Relaxed structures: R-3m MoB2(01-12) on P63mc InN(10-10)

2 cells of MoB2(01-12) on 2 of InN(10-10), with [2-1-10] along [0001]; the film is strained by −1.4% and −4.9% in the plane and +1.7% along its normal. The learned potential PET-MAD placed the film on the substrate, for up to three pairs of terminations. DFT then relaxed up to 6 Å on each side of the interface, with the rest of the substrate held and the rest of the film rigid, and the same atoms of each slab alone.

The interface (40 B, 32 In, 20 Mo and 32 N atoms), relaxed in r2SCAN+rVV10:
124
Lattice="0 5.723 0 -7.0808 0 0 0 0 50.4" pbc="T T F"
N -5.312 3.538 7.265
N -1.771 3.538 7.265
In -5.313 5.551 7.553
In -1.772 5.551 7.553
In -3.541 2.881 8.196
In 0 2.881 8.196
N -3.542 0.724 8.279
N -0.002 0.724 8.279
N -3.541 3.559 10.313
N -0.001 3.559 10.313
In -3.542 5.714 10.381
In -0.001 5.714 10.381
N -5.312 0.715 11.341
N -1.772 0.715 11.341
In -5.311 2.888 11.33
In -1.771 2.888 11.33
In -5.311 0.011 13.386
In -1.77 0.011 13.386
N -5.311 3.566 13.386
N -1.77 3.566 13.386
N -3.54 0.705 14.408
N 0 0.705 14.408
In -3.54 2.872 14.408
In 0 2.872 14.408
In -3.54 0.011 16.452
In 0 0.011 16.452
N -3.54 3.566 16.452
N 0 3.566 16.452
N -5.311 0.705 17.474
N -1.77 0.705 17.474
In -5.311 2.872 17.474
In -1.77 2.872 17.474
In -5.311 0.011 19.518
In -1.77 0.011 19.518
N -5.311 3.566 19.518
N -1.77 3.566 19.518
N -3.54 0.705 20.54
N 0 0.705 20.54
In -3.54 2.872 20.54
In 0 2.872 20.54
In -3.54 0.011 22.584
In 0 0.011 22.584
N -3.54 3.566 22.584
N 0 3.566 22.584
N -5.311 0.705 23.606
N -1.77 0.705 23.606
In -5.311 2.872 23.606
In -1.77 2.872 23.606
N -5.291 3.583 25.601
N -1.788 3.57 25.635
In -5.282 0.011 25.658
In -1.787 0.013 25.675
In -3.567 2.85 26.621
In -7.056 2.886 26.57
N -7.061 0.721 26.674
N -3.546 0.682 26.792
N -7 3.646 28.549
N -3.581 3.567 28.63
In -7.053 0.055 28.719
In -3.529 5.719 28.917
In -1.758 2.701 29.349
In -5.293 3.049 29.791
N -5.35 0.865 30.223
N -1.727 5.098 30.343
Mo -0.493 0.933 31.38
Mo -0.451 3.786 31.573
B -5.327 0.856 31.737
B -2.307 5.194 31.658
B -2.162 2.344 31.816
B -5.429 3.756 32.035
B -2.439 0.902 32.562
B -6.16 2.281 32.624
B -2.431 3.766 32.618
B -6.172 5.235 32.614
Mo -4.054 2.329 33.206
Mo -4.038 5.199 33.193
Mo -1.029 2.323 33.906
Mo -1.007 5.193 33.895
B -2.688 0.893 34.369
B -5.987 2.308 34.45
B -2.69 3.761 34.379
B -5.989 5.201 34.445
B -6.798 0.891 35.207
B -2.949 2.325 35.246
B -6.796 3.757 35.193
B -2.953 5.193 35.242
Mo -4.67 0.895 35.713
Mo -4.673 3.754 35.716
Mo -1.634 0.9 36.493
Mo -1.634 3.762 36.493
B -6.588 0.888 37.027
B -3.33 2.327 36.965
B -6.588 3.75 37.027
B -3.33 5.188 36.965
B -3.593 0.896 37.818
B -0.333 2.329 37.756
B -3.593 3.758 37.818
B -0.333 5.19 37.756
Mo -5.287 2.323 38.292
Mo -5.287 5.184 38.292
Mo -2.263 2.327 39.078
Mo -2.263 5.188 39.078
B -3.975 0.894 39.544
B -3.975 3.756 39.544
B -0.116 2.325 39.592
B -0.116 5.186 39.592
B -0.935 0.894 40.291
B -0.935 3.755 40.291
B -4.23 2.325 40.418
B -4.23 5.186 40.418
Mo -5.896 0.895 40.852
Mo -5.896 3.756 40.852
Mo -2.865 0.896 41.587
Mo -2.865 3.757 41.587
B -0.729 0.894 42.202
B -0.729 3.755 42.202
B -4.455 2.326 42.268
B -4.455 5.187 42.268
B -1.478 2.324 42.586
B -1.478 5.186 42.586
B -4.765 0.895 43.033
B -4.765 3.756 43.033
Mo -6.433 2.325 43.235
Mo -6.433 5.186 43.235

The strained slab of R-3m MoB2(01-12) alone (40 B and 20 Mo atoms), relaxed in r2SCAN+rVV10:
60
Lattice="0 5.723 0 -7.0808 0 0 0 0 25.6" pbc="T T F"
Mo -0.44 0.875 6.934
Mo -0.44 3.736 6.934
B -2.122 2.305 7.102
B -2.122 5.167 7.102
B -5.4 0.874 7.557
B -5.4 3.736 7.557
B -2.452 0.875 7.835
B -2.452 3.736 7.835
B -6.163 2.305 8.005
B -6.163 5.167 8.005
Mo -4.021 2.305 8.594
Mo -4.021 5.167 8.594
Mo -1.002 2.305 9.307
Mo -1.002 5.167 9.307
B -2.659 0.875 9.763
B -2.659 3.737 9.763
B -5.984 2.305 9.885
B -5.984 5.166 9.885
B -6.785 0.874 10.609
B -2.924 2.306 10.636
B -6.785 3.736 10.609
B -2.924 5.168 10.636
Mo -4.652 0.874 11.113
Mo -4.652 3.735 11.113
Mo -1.619 0.878 11.899
Mo -1.619 3.74 11.899
B -6.573 0.866 12.434
B -3.315 2.305 12.371
B -6.573 3.728 12.434
B -3.315 5.166 12.371
B -3.578 0.874 13.224
B -0.319 2.307 13.162
B -3.578 3.736 13.224
B -0.319 5.168 13.162
Mo -5.272 2.301 13.698
Mo -5.272 5.162 13.698
Mo -2.248 2.305 14.484
Mo -2.248 5.166 14.484
B -3.96 0.872 14.95
B -0.101 2.303 14.998
B -3.96 3.733 14.95
B -0.101 5.164 14.998
B -0.92 0.872 15.697
B -0.92 3.733 15.697
B -4.215 2.303 15.824
B -4.215 5.164 15.824
Mo -5.882 0.873 16.258
Mo -5.882 3.734 16.258
Mo -2.85 0.874 16.993
Mo -2.85 3.735 16.993
B -0.714 0.872 17.608
B -0.714 3.733 17.608
B -4.44 2.304 17.674
B -4.44 5.165 17.674
B -1.463 2.302 17.992
B -1.463 5.164 17.992
B -4.75 0.873 18.439
B -4.75 3.734 18.439
Mo -6.418 2.303 18.641
Mo -6.418 5.164 18.641
